Relaxed surfaces of GaSe (P-6m2)

Miller indices refer to the conventional cell with roughly a = 3.7 Å, c = 15.9 Å. A slab's termination, or an adsorbate's site, needn't be the most stable one. Unless it was free, the lattice is the bulk crystal's, which may come from another functional.

A (0001) slab (4 Ga and 4 Se atoms), relaxed in r2SCAN+rVV10 with the first 4 atoms held:
8
Lattice="3.7554 0 0 -1.8777 3.2523 0 0 0 26.7157" pbc="T T F"
Ga 0 0 10.559
Se 1.878 1.084 11.716
Se 0 0 15.001
Ga 0 2.168 16.157
Se 1.878 1.084 6.97
Ga 0 0 8.127
Ga 0 2.168 18.589
Se 0 0 19.746

A (11-24) slab (28 Ga and 28 Se atoms), relaxed in r2SCAN+rVV10:
56
Lattice="6.5045 0 0 0 17.7298 0 0 0 26.1558" pbc="T T F"
Se 6.442 5.076 6.862
Se 4.344 13.958 6.865
Ga 1.81 5.939 7.874
Ga 6.219 14.811 7.879
Se 3.305 4.223 8.639
Se 1.215 13.095 8.64
Se 4.334 0.614 8.873
Ga 1.811 8.16 8.887
Se 6.428 9.47 8.854
Ga 6.218 17.03 8.9
Ga 5.452 5.376 9.056
Ga 3.353 14.26 9.059
Ga 5.452 7.606 10.07
Ga 3.351 16.482 10.083
Se 0.027 3.547 10.377
Se 4.415 12.419 10.373
Se 3.313 8.681 10.69
Se 1.209 17.548 10.707
Ga 2.208 4.549 10.867
Ga 0.1 13.407 10.861
Ga 2.213 6.776 11.89
Ga 0.104 15.635 11.891
Se 3.297 2.721 12.087
Se 1.185 11.586 12.086
Se 0.026 7.8 12.322
Se 4.425 16.666 12.334
Ga 5.471 3.785 12.571
Ga 3.358 12.654 12.57
Ga 5.471 5.99 13.584
Ga 3.358 14.851 13.586
Se 0.026 1.975 13.834
Se 4.425 10.839 13.822
Se 3.297 7.054 14.069
Se 1.185 15.919 14.07
Ga 2.213 3 14.266
Ga 0.104 11.87 14.265
Ga 2.208 5.227 15.289
Ga 0.1 14.099 15.294
Se 1.209 9.957 15.449
Se 3.313 1.094 15.466
Se 0.027 6.228 15.779
Se 4.415 15.086 15.782
Ga 5.452 2.169 16.086
Ga 3.351 11.024 16.073
Ga 5.452 4.4 17.1
Ga 3.353 13.245 17.097
Se 6.428 0.305 17.302
Ga 1.811 1.616 17.269
Se 4.334 9.161 17.283
Ga 6.218 10.475 17.256
Se 3.305 5.553 17.517
Se 1.215 14.41 17.516
Ga 1.81 3.836 18.282
Ga 6.219 12.694 18.277
Se 6.442 4.7 19.294
Se 4.344 13.547 19.291

A (10-17) slab (24 Ga and 24 Se atoms), relaxed in r2SCAN+rVV10 with the first 20 atoms held:
48
Lattice="3.7554 0 0 1.8777 27.8607 0 0 0 25.3164" pbc="T T F"
Se 3.755 3.261 10.72
Ga 3.755 19.187 10.727
Se 3.755 11.312 10.847
Ga 1.878 23.246 10.839
Se 3.755 16.748 11.032
Se 3.755 24.799 11.16
Ga 1.878 3.042 12.29
Ga 3.755 7.102 12.402
Se 1.878 0.604 12.594
Ga 1.878 16.53 12.602
Se 1.878 8.654 12.722
Ga 3.755 20.589 12.714
Se 1.878 14.091 12.906
Se 1.878 22.142 13.035
Ga 3.755 0.385 14.164
Ga 1.878 4.444 14.277
Ga 3.755 13.872 14.477
Se 1.878 25.807 14.469
Se 3.755 5.997 14.597
Ga 1.878 17.931 14.589
Se 3.755 9.241 7.231
Se 3.755 22.592 7.508
Se 1.878 25.804 7.508
Se 1.878 12.768 7.607
Ga 3.755 0.232 8.092
Se 1.878 1.546 8.269
Ga 3.755 11.568 8.321
Ga 1.878 8.512 8.594
Ga 3.755 24.749 8.699
Se 1.878 6.004 8.779
Ga 1.878 21.815 8.91
Se 1.878 19.429 9.092
Ga 3.755 5.767 10.353
Ga 1.878 9.792 10.614
Se 3.755 19.514 14.881
Se 3.755 11.699 15.539
Ga 3.755 25.616 16.017
Ga 3.755 1.771 16.185
Ga 3.755 15.319 16.415
Se 1.878 3.329 16.467
Se 1.878 16.934 16.832
Ga 1.878 12.892 16.98
Se 3.755 23.397 16.964
Ga 3.755 10.103 17.855
Ga 3.755 27.052 18.003
Ga 1.878 24.64 18.312
Se 3.755 0.742 18.431
Se 1.878 11.389 18.944

A (10-13) slab (32 Ga and 32 Se atoms), relaxed in r2SCAN+rVV10 with the first 18 atoms held:
64
Lattice="7.5108 0 0 1.8777 18.7917 0 0 0 25.0683" pbc="T T F"
Ga 1.878 1.884 11.277
Ga 5.633 1.884 11.277
Ga 1.878 10.998 11.74
Ga 5.633 10.998 11.74
Se 3.755 5.513 12.213
Se 7.511 5.513 12.213
Ga 1.878 3.962 12.539
Ga 5.633 3.962 12.539
Se 3.755 18.561 12.529
Se 7.511 18.561 12.529
Se 3.755 14.628 12.677
Se 7.511 14.628 12.677
Se 1.878 8.884 12.992
Se 5.633 8.884 12.992
Ga 1.878 13.076 13.002
Ga 5.633 13.076 13.002
Ga 3.755 0.195 14.056
Ga 7.511 0.195 14.056
Se 3.754 15.897 6.056
Se 7.509 15.896 6.053
Ga 0.91 6.265 6.739
Se 1.865 3.682 7.009
Se 5.646 3.662 6.976
Ga 1.875 15.155 7.226
Ga 5.633 15.155 7.227
Se 1.877 12.624 7.431
Se 5.633 12.625 7.432
Ga 3.793 3.73 8.442
Ga 7.463 3.637 8.464
Ga 3.755 12.674 8.972
Ga 7.511 12.669 8.972
Se 1.857 7.197 9.212
Se 5.636 7.274 9.27
Se 1.875 16.136 9.573
Se 5.632 16.136 9.573
Se 3.754 1.608 9.729
Se 7.514 1.557 9.744
Ga 3.788 5.876 9.771
Ga 7.45 5.87 9.816
Se 3.756 10.535 10.236
Se 7.509 10.528 10.238
Ga 3.754 14.736 10.22
Ga 7.509 14.734 10.217
Ga 3.757 9.154 14.469
Ga 7.511 9.346 14.47
Se 1.873 3.873 14.992
Se 5.635 3.866 14.99
Ga 7.504 11.64 15.249
Ga 3.736 2.302 15.314
Ga 7.527 2.299 15.317
Se 2.048 16.953 15.419
Se 5.463 16.954 15.42
Se 1.938 13.014 15.542
Se 5.559 13.013 15.543
Ga 3.747 11.27 15.753
Se 3.767 7.462 16.174
Ga 7.511 17.67 16.241
Se 7.527 7.962 16.439
Ga 2.184 9.3 17.05
Ga 5.356 9.302 17.047
Ga 5.632 0.951 17.481
Ga 3.755 18.359 17.658
Se 3.592 2.037 17.752
Se 7.673 2.033 17.756
